Relaxed structures from a DFT study of these cases:
- methoxo(methyl)bis(methylcyclopentadienyl)hafnium adsorbed on a full inhibitor layer of ethanol (bound by EtOH → C2H5O* + ½ H2; 5.7 per nm²) on bare Ru(0001)
- the reaction Hf(MeCp)2Me(OMe) → C14H19HfO* + H* (by C-H scission; Hf(MeCp)2Me(OMe) = methoxo(methyl)bis(methylcyclopentadienyl)hafnium) at a full inhibitor layer of ethanol (bound by EtOH → C2H5O* + ½ H2; 5.7 per nm²) on bare Ru(0001)
- the reaction [C2H5O]* + Hf(MeCp)2Me(OMe) → Me* + [C2H5O]Hf(MeCp)2(OMe) (Hf(MeCp)2Me(OMe) = methoxo(methyl)bis(methylcyclopentadienyl)hafnium) at a full inhibitor layer of ethanol (bound by EtOH → C2H5O* + ½ H2; 5.7 per nm²) on bare Ru(0001)
- the reaction Hf(MeCp)2Me(OMe) → Hf(MeCp)2(OMe)* + Me* (Hf(MeCp)2Me(OMe) = methoxo(methyl)bis(methylcyclopentadienyl)hafnium) at a full inhibitor layer of ethanol (bound by EtOH → C2H5O* + ½ H2; 5.7 per nm²) on bare Ru(0001)
- methoxo(methyl)bis(methylcyclopentadienyl)hafnium adsorbed on a full inhibitor layer of ethanol (bound by EtOH → C2H5O* + ½ H2; 5.7 per nm²), less one molecule per cell, on bare Ru(0001)
- the reaction Hf(MeCp)2Me(OMe) → C14H19HfO* + H* (by C-H scission; Hf(MeCp)2Me(OMe) = methoxo(methyl)bis(methylcyclopentadienyl)hafnium) at a full inhibitor layer of ethanol (bound by EtOH → C2H5O* + ½ H2; 5.7 per nm²), less one molecule per cell, on bare Ru(0001)
- the reaction [C2H5O]* + Hf(MeCp)2Me(OMe) → Me* + [C2H5O]Hf(MeCp)2(OMe) (Hf(MeCp)2Me(OMe) = methoxo(methyl)bis(methylcyclopentadienyl)hafnium) at a full inhibitor layer of ethanol (bound by EtOH → C2H5O* + ½ H2; 5.7 per nm²), less one molecule per cell, on bare Ru(0001)

They can include metastable forms and reference structures, such as a clean host or a free molecule. Learned potentials proposed many of the starting structures, and made any amorphous part.

A slab (C32H65HfO10Ru100), relaxed in r2SCAN+rVV10 with the first 50 atoms held:
208
Lattice="13.485 0 0 -6.7425 11.6784 0 0 0 30" pbc="T T F"
Ru 0 1.557 6
Ru 2.697 1.557 6
Ru 5.394 1.557 6
Ru 8.091 1.557 6
Ru 10.788 1.557 6
Ru -1.349 3.893 6
Ru 1.348 3.893 6
Ru 4.045 3.893 6
Ru 6.742 3.893 6
Ru 9.439 3.893 6
Ru -2.697 6.229 6
Ru 0 6.229 6
Ru 2.697 6.229 6
Ru 5.394 6.229 6
Ru 8.091 6.229 6
Ru -4.046 8.564 6
Ru -1.349 8.564 6
Ru 1.348 8.564 6
Ru 4.045 8.564 6
Ru 6.742 8.564 6
Ru -5.394 10.9 6
Ru -2.697 10.9 6
Ru 0 10.9 6
Ru 2.697 10.9 6
Ru 5.394 10.9 6
Ru 1.348 0.779 8.126
Ru 4.045 0.779 8.126
Ru 6.742 0.779 8.126
Ru 9.439 0.779 8.126
Ru 12.136 0.779 8.126
Ru 0 3.114 8.126
Ru 2.697 3.114 8.126
Ru 5.394 3.114 8.126
Ru 8.091 3.114 8.126
Ru 10.788 3.114 8.126
Ru -1.349 5.45 8.126
Ru 1.348 5.45 8.126
Ru 4.045 5.45 8.126
Ru 6.742 5.45 8.126
Ru 9.439 5.45 8.126
Ru -2.697 7.786 8.126
Ru 0 7.786 8.126
Ru 2.697 7.786 8.126
Ru 5.394 7.786 8.126
Ru 8.091 7.786 8.126
Ru -4.046 10.121 8.126
Ru -1.349 10.121 8.126
Ru 1.348 10.121 8.126
Ru 4.045 10.121 8.126
Ru 6.742 10.121 8.126
Ru 10.78 1.54 10.238
Ru 0.017 1.552 10.238
Ru -1.341 3.908 10.235
Ru 1.353 3.892 10.245
Ru 6.739 3.873 10.246
Ru 5.385 6.223 10.216
Ru 8.106 6.233 10.232
Ru -1.34 8.56 10.243
Ru 6.745 8.578 10.242
Ru -2.695 10.908 10.245
Ru 2.693 1.548 10.267
Ru 5.392 1.541 10.278
Ru 8.086 1.559 10.251
Ru 4.054 3.899 10.255
Ru 9.44 3.891 10.255
Ru -2.696 6.223 10.274
Ru -0.014 6.22 10.261
Ru 2.707 6.228 10.257
Ru -4.051 8.557 10.255
Ru 1.341 8.568 10.266
Ru 4.033 8.575 10.261
Ru -5.393 10.907 10.283
Ru -0.008 10.909 10.273
Ru 2.71 10.905 10.261
Ru 5.385 10.888 10.265
Ru 4.067 0.803 12.31
Ru 9.372 0.792 12.325
Ru 12.145 0.81 12.285
Ru -0.022 3.096 12.289
Ru 2.726 3.098 12.283
Ru 5.384 3.105 12.301
Ru 10.84 3.076 12.273
Ru 8.118 3.185 12.315
Ru 3.98 5.433 12.328
Ru 9.406 5.408 12.323
Ru 1.339 5.455 12.281
Ru 6.698 5.491 12.251
Ru -2.706 7.83 12.292
Ru 0.024 7.78 12.301
Ru 2.674 7.785 12.284
Ru 5.409 7.759 12.269
Ru 8.041 7.762 12.303
Ru -4.02 10.082 12.297
Ru -1.368 10.097 12.326
Ru 1.335 10.082 12.285
Ru 6.737 10.134 12.3
Ru 1.383 0.768 12.355
Ru 6.79 0.786 12.359
Ru -1.352 5.471 12.365
Ru 4.057 10.102 12.368
O -1.26 2.314 13.837
O 6.699 6.952 13.834
O -2.669 9.261 13.884
O 8.559 4.42 14.021
O 8.152 0.837 14.053
O 1.591 0.734 14.326
O 4.309 10.053 14.345
C 3.414 5.275 14.375
O -1.316 5.57 14.367
H 5.877 3.365 14.501
H 0.739 5.704 14.542
H -0.118 7.268 14.488
H 2.717 4.471 14.643
H 1.093 10.527 14.6
H 10.345 3.621 14.684
H -4.918 10.386 14.653
H 4.372 5.044 14.845
H 3.024 6.207 14.798
H 4.426 8.057 14.843
H 6.907 10.98 14.795
C -0.205 6.204 14.879
H 2.797 8.729 14.855
C -5.518 11.243 15.011
C 1.585 11.45 14.984
H 4.804 1.139 15.12
C 9.365 3.909 15.082
C 3.856 8.963 15.102
H 2.652 11.233 15.058
H 3.693 2.489 15.246
C 6.658 6.715 15.24
C -1.032 2.316 15.254
C -2.621 8.929 15.276
H 0.02 2.055 15.396
H 7.205 5.788 15.423
H -2.447 7.85 15.356
H 11.72 0.31 15.541
C 5.766 3.015 15.547
H 8.878 3.003 15.46
H 5.611 6.568 15.527
H -0.576 9.523 15.536
H -1.197 3.341 15.601
C 4.599 2.058 15.698
H 9.939 5.862 15.745
H 8.318 7.967 15.722
H 6.758 8.806 15.687
H -3.6 9.155 15.708
H 10.501 1.564 15.775
H 6.714 2.549 15.811
C 11.551 1.316 15.935
H -1.766 10.785 15.928
C 7.261 7.882 15.975
C -1.552 9.716 15.986
H 1.894 2.997 16.213
H 5.619 3.905 16.166
C 9.566 4.932 16.178
C 7.762 0.125 16.34
H 6.708 0.395 16.289
C -0.208 6.249 16.398
C -5.311 11.412 16.503
C 3.979 9.245 16.591
H 2.459 0.045 16.706
H 8.646 5.128 16.733
H 8.317 0.961 16.775
H -0.189 5.236 16.805
H -1.101 6.758 16.766
H 0.677 6.776 16.764
H 0.764 0.496 16.906
H 10.317 4.567 16.884
H 5.009 9.498 16.851
H 3.343 10.081 16.886
H 11.745 1.31 17.012
O 4.375 1.728 17.038
H 3.486 5.023 17.002
H -1.511 9.43 17.041
H -5.509 10.476 17.032
H 1.117 10.948 17.014
H 7.171 7.752 17.057
C 1.95 3.419 17.206
H 3.681 8.364 17.167
C 2.804 4.469 17.631
H 6.803 2.676 18.235
C 1.228 2.972 18.328
H 0.543 2.139 18.352
H -0.886 11.421 18.592
Hf 3.669 2.382 18.749
H -3.371 10.537 18.885
C 2.587 4.665 19.014
C 6.181 2.66 19.117
O 2.734 0.767 19.336
H 5.622 4.798 19.369
H 7.352 0.047 19.466
C 6.264 0.1 19.541
C 1.624 3.727 19.462
H 3.079 5.399 19.635
C 5.542 3.773 19.7
C -3.856 11.111 19.688
C 5.821 1.497 19.84
H -4.836 10.656 19.88
H -0.796 11.092 20.326
H -3.249 10.994 20.596
C 4.785 3.307 20.807
C 1.077 3.584 20.845
C 4.966 1.911 20.89
H 0.092 4.052 20.925
H 0.965 2.532 21.116
H 4.189 3.911 21.474
H 4.502 1.255 21.614
H 1.724 4.059 21.583

A slab (C17H43O8Ru100), relaxed in r2SCAN+rVV10 with the first 50 atoms held:
168
Lattice="13.485 0 0 -6.7425 11.6784 0 0 0 30" pbc="T T F"
Ru 0 1.557 6
Ru 2.697 1.557 6
Ru 5.394 1.557 6
Ru 8.091 1.557 6
Ru 10.788 1.557 6
Ru -1.349 3.893 6
Ru 1.348 3.893 6
Ru 4.045 3.893 6
Ru 6.742 3.893 6
Ru 9.439 3.893 6
Ru -2.697 6.229 6
Ru 0 6.229 6
Ru 2.697 6.229 6
Ru 5.394 6.229 6
Ru 8.091 6.229 6
Ru -4.046 8.564 6
Ru -1.349 8.564 6
Ru 1.348 8.564 6
Ru 4.045 8.564 6
Ru 6.742 8.564 6
Ru -5.394 10.9 6
Ru -2.697 10.9 6
Ru 0 10.9 6
Ru 2.697 10.9 6
Ru 5.394 10.9 6
Ru 1.348 0.779 8.126
Ru 4.045 0.779 8.126
Ru 6.742 0.779 8.126
Ru 9.439 0.779 8.126
Ru 12.136 0.779 8.126
Ru 0 3.114 8.126
Ru 2.697 3.114 8.126
Ru 5.394 3.114 8.126
Ru 8.091 3.114 8.126
Ru 10.788 3.114 8.126
Ru -1.349 5.45 8.126
Ru 1.348 5.45 8.126
Ru 4.045 5.45 8.126
Ru 6.742 5.45 8.126
Ru 9.439 5.45 8.126
Ru -2.697 7.786 8.126
Ru 0 7.786 8.126
Ru 2.697 7.786 8.126
Ru 5.394 7.786 8.126
Ru 8.091 7.786 8.126
Ru -4.046 10.121 8.126
Ru -1.349 10.121 8.126
Ru 1.348 10.121 8.126
Ru 4.045 10.121 8.126
Ru 6.742 10.121 8.126
Ru 0.005 1.545 10.24
Ru 10.784 1.537 10.242
Ru 2.697 1.553 10.236
Ru 8.085 1.557 10.248
Ru -1.344 3.908 10.231
Ru 4.052 3.897 10.236
Ru -0.01 6.222 10.246
Ru 5.377 6.23 10.241
Ru 8.107 6.233 10.232
Ru -4.046 8.556 10.24
Ru -1.339 8.561 10.246
Ru 6.744 8.577 10.236
Ru -2.691 10.909 10.249
Ru 5.393 1.54 10.289
Ru 1.35 3.893 10.255
Ru 6.741 3.878 10.264
Ru 9.438 3.888 10.258
Ru -2.697 6.221 10.267
Ru 2.696 6.237 10.266
Ru 1.344 8.565 10.262
Ru 4.035 8.578 10.263
Ru -5.404 10.898 10.273
Ru -0.014 10.91 10.277
Ru 2.715 10.904 10.259
Ru 5.384 10.888 10.264
Ru 1.405 0.767 12.322
Ru 3.993 0.774 12.336
Ru 6.79 0.793 12.347
Ru 9.373 0.779 12.321
Ru 12.166 0.796 12.308
Ru -0.03 3.087 12.278
Ru 2.729 3.138 12.294
Ru 5.365 3.133 12.327
Ru 10.841 3.079 12.271
Ru 8.111 3.177 12.323
Ru 4.021 5.416 12.328
Ru 9.416 5.403 12.32
Ru 1.328 5.453 12.294
Ru 6.727 5.487 12.259
Ru -2.709 7.828 12.276
Ru 0.02 7.785 12.291
Ru 2.69 7.783 12.303
Ru 5.433 7.776 12.277
Ru 8.033 7.776 12.295
Ru -4.046 10.062 12.29
Ru -1.362 10.079 12.333
Ru 1.319 10.094 12.273
Ru 6.742 10.147 12.296
Ru -1.335 5.461 12.353
Ru 4.03 10.097 12.379
O -1.236 2.302 13.847
O 6.768 7.109 13.864
O -2.675 9.196 13.902
O 8.133 0.901 14.019
O 2.6 0.991 14.017
O 8.563 4.415 14.015
C 4.111 3.941 14.051
H 5.031 3.407 14.411
O -1.193 5.494 14.365
H 0.893 5.592 14.367
H 2.665 8.221 14.357
O 3.912 9.909 14.374
H 3.248 3.412 14.492
H 4.15 4.952 14.51
H 0.037 7.164 14.486
H 10.325 3.568 14.698
H 1.065 10.656 14.745
C -0.045 6.081 14.812
H 4.372 7.939 14.786
C 3.564 8.681 14.903
H 7.849 9.268 15.024
C 9.338 3.862 15.079
H -2.291 7.598 15.148
H -3.831 10.948 15.117
C 1.394 11.655 15.097
C 2.439 0.252 15.222
C -0.932 2.241 15.243
C -2.577 8.653 15.228
H 6.09 9.361 15.206
H 0.142 2.04 15.334
C 6.909 7.355 15.26
H 1.367 0.083 15.388
H 11.873 0.203 15.411
H 8.828 2.955 15.421
H 2.422 11.533 15.448
C 6.988 8.838 15.548
H 7.816 6.84 15.587
H -0.586 9.362 15.576
H -1.134 3.235 15.658
H -3.575 8.695 15.681
H 6.218 0.645 15.768
H 9.98 5.766 15.822
H 6.052 6.896 15.77
C 11.735 1.164 15.914
H 10.672 1.411 15.877
C -1.571 9.424 16.044
H -1.851 10.475 16.114
C 7.215 0.484 16.182
H 4.093 1.245 16.178
C 9.515 4.855 16.204
C 0.089 6.014 16.325
C 3.041 1.027 16.375
C 3.178 8.79 16.37
H 2.519 1.976 16.518
H 2.273 9.386 16.501
H 7.58 1.434 16.578
H 7.109 9.015 16.621
H 0.152 4.974 16.651
H 8.56 5.095 16.674
H 0.983 6.544 16.657
H -0.787 6.47 16.792
H 3.01 7.798 16.796
H 3.991 9.272 16.919
H 12.033 1.062 16.961
H 10.176 4.432 16.965
H 0.401 11.446 17.005
H -1.505 9.014 17.056
H 2.973 0.451 17.302

A slab (C30H60HfO9Ru100), relaxed in r2SCAN+rVV10 with the first 50 atoms held:
200
Lattice="13.485 0 0 -6.7425 11.6784 0 0 0 30" pbc="T T F"
Ru 0 1.557 6
Ru 2.697 1.557 6
Ru 5.394 1.557 6
Ru 8.091 1.557 6
Ru 10.788 1.557 6
Ru -1.349 3.893 6
Ru 1.348 3.893 6
Ru 4.045 3.893 6
Ru 6.742 3.893 6
Ru 9.439 3.893 6
Ru -2.697 6.229 6
Ru 0 6.229 6
Ru 2.697 6.229 6
Ru 5.394 6.229 6
Ru 8.091 6.229 6
Ru -4.046 8.564 6
Ru -1.349 8.564 6
Ru 1.348 8.564 6
Ru 4.045 8.564 6
Ru 6.742 8.564 6
Ru -5.394 10.9 6
Ru -2.697 10.9 6
Ru 0 10.9 6
Ru 2.697 10.9 6
Ru 5.394 10.9 6
Ru 1.348 0.779 8.126
Ru 4.045 0.779 8.126
Ru 6.742 0.779 8.126
Ru 9.439 0.779 8.126
Ru 12.136 0.779 8.126
Ru 0 3.114 8.126
Ru 2.697 3.114 8.126
Ru 5.394 3.114 8.126
Ru 8.091 3.114 8.126
Ru 10.788 3.114 8.126
Ru -1.349 5.45 8.126
Ru 1.348 5.45 8.126
Ru 4.045 5.45 8.126
Ru 6.742 5.45 8.126
Ru 9.439 5.45 8.126
Ru -2.697 7.786 8.126
Ru 0 7.786 8.126
Ru 2.697 7.786 8.126
Ru 5.394 7.786 8.126
Ru 8.091 7.786 8.126
Ru -4.046 10.121 8.126
Ru -1.349 10.121 8.126
Ru 1.348 10.121 8.126
Ru 4.045 10.121 8.126
Ru 6.742 10.121 8.126
Ru 0.02 1.551 10.239
Ru 2.682 1.551 10.242
Ru 10.777 1.556 10.248
Ru -1.354 3.904 10.249
Ru 4.053 3.905 10.241
Ru 0.003 6.227 10.226
Ru 8.094 6.237 10.243
Ru -4.056 8.556 10.24
Ru -1.331 8.565 10.247
Ru -0.005 10.898 10.246
Ru 2.717 10.887 10.247
Ru 5.405 1.553 10.252
Ru 8.089 1.569 10.259
Ru 1.353 3.903 10.28
Ru 6.737 3.885 10.25
Ru 9.44 3.888 10.257
Ru -2.697 6.215 10.279
Ru 2.698 6.221 10.273
Ru 5.389 6.227 10.266
Ru 1.344 8.564 10.264
Ru 4.054 8.576 10.257
Ru 6.744 8.558 10.26
Ru -5.39 10.908 10.268
Ru -2.693 10.905 10.25
Ru 5.386 10.888 10.273
Ru 6.777 0.749 12.312
Ru 4.049 0.821 12.292
Ru 9.394 0.765 12.303
Ru 12.116 0.823 12.274
Ru -0.025 3.083 12.29
Ru 2.74 3.11 12.296
Ru 5.351 3.094 12.31
Ru 10.834 3.096 12.318
Ru 8.087 3.15 12.319
Ru 6.771 5.446 12.314
Ru 9.416 5.431 12.31
Ru -1.332 5.47 12.314
Ru 1.346 5.457 12.336
Ru 4.037 5.473 12.301
Ru 5.412 7.745 12.298
Ru -2.72 7.813 12.291
Ru 0.016 7.759 12.316
Ru 2.732 7.783 12.303
Ru 8.066 7.783 12.296
Ru -4.008 10.082 12.291
Ru -1.384 10.086 12.31
Ru 1.322 10.143 12.291
Ru 6.764 10.094 12.303
Ru 1.34 0.743 12.358
Ru 4.053 10.095 12.37
O -0.066 6.243 13.84
O -1.309 2.349 13.854
O 4.017 2.37 13.869
O 8.079 4.702 13.866
O -2.671 9.329 13.866
O 1.344 11.647 13.853
H 7.245 10.25 14.287
O 1.299 0.514 14.353
H 2.9 8.277 14.362
O 4.032 10.037 14.37
H 5.318 7.67 14.691
H 6.095 11.556 14.699
C -6.342 11.256 14.836
C 3.577 8.906 15.024
H 3.328 4.689 15.11
H 5.067 4.381 15.191
H 9.247 6.707 15.215
H 7.488 6.937 15.201
H -1.618 11.345 15.231
H 6.514 1.506 15.327
C -1.192 2.398 15.272
C 3.862 2.605 15.267
C 8.121 4.884 15.277
C -0.285 6.27 15.252
C -2.588 9.441 15.282
H -3.382 11.439 15.332
C 1.266 11.647 15.274
H 8.162 2.104 15.433
H -1.285 6.691 15.415
H -0.232 1.944 15.534
H 2.854 2.273 15.54
C 4.693 8.017 15.531
H 11.07 0.652 15.59
H -1.158 3.45 15.569
C 4.095 4.065 15.583
H -0.287 5.238 15.611
C 8.301 6.342 15.627
H 0.762 8.112 15.613
H -1.699 8.888 15.61
H 0.592 10.834 15.572
H 10.197 2.191 15.654
H 8.956 4.287 15.66
H 7.194 4.483 15.702
H 1.767 6.659 15.733
H -3.473 8.953 15.711
C -2.503 10.892 15.685
H 2.266 11.427 15.659
C 7.497 1.304 15.76
H 4.583 1.977 15.801
C 11.131 1.692 15.924
H 2.915 9.198 15.859
C 0.779 7.073 15.953
H 4.298 7.129 16.035
H 5.34 8.563 16.221
H 1.225 3.885 16.293
C -6.09 10.947 16.304
H -2.464 4.866 16.52
H -5.133 10.447 16.451
H 4.078 4.236 16.662
H 8.315 6.477 16.712
H 6.598 10.319 16.707
H -2.434 10.989 16.773
H 0.672 0.21 16.861
H 7.421 1.323 16.851
H 11.238 1.712 17.012
H 0.622 7.038 17.034
C 1.205 3.758 17.383
C -2.78 5.116 17.521
H 1.354 2.69 17.595
H 2.054 4.311 17.801
O 0.011 4.231 17.917
H -1.779 7.068 17.883
H 9.463 3.362 18.098
C -2.415 6.271 18.24
C 9.908 4.31 18.364
H -0.314 1.317 18.74
Hf -1.287 4.285 19.354
H 10.605 1.572 19.479
C -3.018 6.213 19.527
C -0.673 1.846 19.612
C 9.753 4.998 19.596
H 2.06 1.859 19.881
H -0.033 6.732 19.946
C 11.456 1.996 19.989
H 1.993 3.585 20.228
H 9.178 4.659 20.445
H -3.84 7.978 20.392
H -2.085 7.872 20.52
C 0.138 2.521 20.553
C 1.631 2.605 20.551
C -0.164 5.828 20.552
C -3.006 7.291 20.557
H 0.836 5.46 20.803
C 11.423 2.763 21.18
C -0.731 3.093 21.516
H -0.632 6.134 21.492
H 2.027 2.426 21.553
H -3.111 6.885 21.564
H 10.542 3.038 21.737
H -0.419 3.68 22.367

A slab (C30H60HfO9Ru100), relaxed in r2SCAN+rVV10 with the first 50 atoms held:
200
Lattice="13.485 0 0 -6.7425 11.6784 0 0 0 30" pbc="T T F"
Ru 0 1.557 6
Ru 2.697 1.557 6
Ru 5.394 1.557 6
Ru 8.091 1.557 6
Ru 10.788 1.557 6
Ru -1.349 3.893 6
Ru 1.348 3.893 6
Ru 4.045 3.893 6
Ru 6.742 3.893 6
Ru 9.439 3.893 6
Ru -2.697 6.229 6
Ru 0 6.229 6
Ru 2.697 6.229 6
Ru 5.394 6.229 6
Ru 8.091 6.229 6
Ru -4.046 8.564 6
Ru -1.349 8.564 6
Ru 1.348 8.564 6
Ru 4.045 8.564 6
Ru 6.742 8.564 6
Ru -5.394 10.9 6
Ru -2.697 10.9 6
Ru 0 10.9 6
Ru 2.697 10.9 6
Ru 5.394 10.9 6
Ru 1.348 0.779 8.126
Ru 4.045 0.779 8.126
Ru 6.742 0.779 8.126
Ru 9.439 0.779 8.126
Ru 12.136 0.779 8.126
Ru 0 3.114 8.126
Ru 2.697 3.114 8.126
Ru 5.394 3.114 8.126
Ru 8.091 3.114 8.126
Ru 10.788 3.114 8.126
Ru -1.349 5.45 8.126
Ru 1.348 5.45 8.126
Ru 4.045 5.45 8.126
Ru 6.742 5.45 8.126
Ru 9.439 5.45 8.126
Ru -2.697 7.786 8.126
Ru 0 7.786 8.126
Ru 2.697 7.786 8.126
Ru 5.394 7.786 8.126
Ru 8.091 7.786 8.126
Ru -4.046 10.121 8.126
Ru -1.349 10.121 8.126
Ru 1.348 10.121 8.126
Ru 4.045 10.121 8.126
Ru 6.742 10.121 8.126
Ru 0.018 1.548 10.241
Ru 2.682 1.55 10.243
Ru -1.354 3.908 10.248
Ru 4.052 3.901 10.247
Ru 0 6.225 10.224
Ru 8.099 6.238 10.245
Ru -4.057 8.557 10.243
Ru 4.051 8.567 10.219
Ru -2.692 10.906 10.249
Ru -0.007 10.902 10.244
Ru 2.715 10.897 10.242
Ru 5.406 1.553 10.259
Ru 8.084 1.569 10.262
Ru 10.776 1.556 10.252
Ru 1.355 3.901 10.278
Ru 6.735 3.886 10.259
Ru 9.438 3.89 10.251
Ru -2.696 6.216 10.279
Ru 2.7 6.225 10.268
Ru 5.396 6.231 10.277
Ru -1.329 8.567 10.25
Ru 1.346 8.556 10.273
Ru 6.745 8.55 10.269
Ru -5.386 10.912 10.265
Ru 5.388 10.899 10.269
Ru 6.778 0.745 12.326
Ru 9.413 0.746 12.306
Ru 4.048 0.827 12.301
Ru 12.102 0.811 12.285
Ru -0.021 3.088 12.285
Ru 2.733 3.105 12.296
Ru 5.351 3.102 12.322
Ru 10.839 3.096 12.303
Ru 8.086 3.158 12.319
Ru 4.038 5.441 12.299
Ru 6.776 5.445 12.319
Ru 9.426 5.43 12.314
Ru -1.332 5.468 12.318
Ru 1.352 5.463 12.323
Ru -2.716 7.82 12.291
Ru 0.022 7.755 12.317
Ru 2.745 7.805 12.312
Ru 5.4 7.789 12.339
Ru 8.063 7.785 12.299
Ru -4.013 10.082 12.294
Ru -1.383 10.095 12.313
Ru 4.058 10.095 12.309
Ru 6.78 10.103 12.295
Ru 1.323 10.157 12.282
Ru 1.33 0.748 12.366
O -1.346 2.358 13.844
O -0.015 6.211 13.842
O 3.983 2.328 13.884
O 8.122 4.685 13.871
O 4.093 8.647 13.866
O -2.658 9.338 13.863
O 1.31 11.577 13.887
H 7.269 10.3 14.339
O 1.262 0.579 14.366
H 6.109 11.571 14.819
C -6.31 11.294 14.903
H 9.842 2.153 15.074
C 11.96 2.405 15.249
H 2.138 3.871 15.173
H 10.726 0.647 15.326
C 3.692 2.391 15.283
H 3.772 4.54 15.281
C 8.094 4.784 15.29
C -0.009 6.184 15.266
C 4.224 8.857 15.274
C -2.596 9.275 15.28
H 0.466 10.378 15.315
C 1.091 11.279 15.261
H 6.224 0.984 15.41
H 5.989 5.119 15.414
H 2.077 6.65 15.414
H -3.33 7.266 15.395
H 4.766 9.799 15.421
H 2.976 1.591 15.5
H 6.45 3.418 15.472
H -1.555 3.462 15.543
H 5.953 7.604 15.478
H 1.01 8.06 15.469
H -4.594 8.5 15.478
C 10.678 1.701 15.618
C 3.117 3.742 15.644
H 0.096 5.137 15.575
H 8.351 5.815 15.562
H -0.983 6.552 15.613
H -1.569 9.004 15.561
H -0.651 1.943 15.72
H 8.873 4.123 15.691
H 3.218 8.973 15.692
H -2.803 10.279 15.671
H 2.06 11.05 15.721
H 4.62 2.207 15.833
C 6.726 4.419 15.81
H 4.417 6.775 15.776
C 1.125 7.024 15.8
C -3.578 8.252 15.801
C 7.148 0.755 15.948
H 7.78 1.645 15.937
C 4.959 7.711 15.924
C -5.968 11.006 16.356
H -4.908 10.765 16.459
H 10.493 1.766 16.691
H 3.014 3.839 16.729
H 6.93 10.165 16.737
H 6.7 4.453 16.903
H 1.149 6.997 16.893
H -3.556 8.206 16.893
H 0.558 0.205 16.972
H 6.9 0.504 16.983
H 5.064 7.888 16.998
H 1.054 2.384 17.325
H 10.957 4.317 17.322
H 0.076 3.855 17.407
H 4.898 11.434 17.653
H 8.761 2.905 17.967
C 0.471 3.021 18.001
H 9.101 0.437 18.184
C 10.551 4.189 18.316
O -0.545 2.294 18.611
H -0.686 5.711 18.624
C 4.462 11.536 18.636
C 9.406 3.429 18.657
H 1.154 3.436 18.754
C 9.872 0.247 18.916
H -6.249 11.59 19.406
C -2.382 4.735 19.496
C -1.195 5.638 19.585
Hf 11.311 2.171 19.654
H 6.735 9.931 19.733
H -1.501 6.646 19.878
C 5.151 11.371 19.859
C 6.581 10.973 20.025
C 9.236 3.517 20.061
C 9.725 0.307 20.322
H -0.47 5.292 20.324
H 8.446 3.058 20.636
C 10.286 4.308 20.575
H 8.825 0.567 20.859
C 4.228 11.656 20.898
H 6.896 11.078 21.063
C -1.116 2.489 21.619
H -0.616 3.464 21.633
H 10.447 4.551 21.614
H -0.339 1.728 21.744
H 4.454 11.628 21.953
H 11.729 2.447 22.506
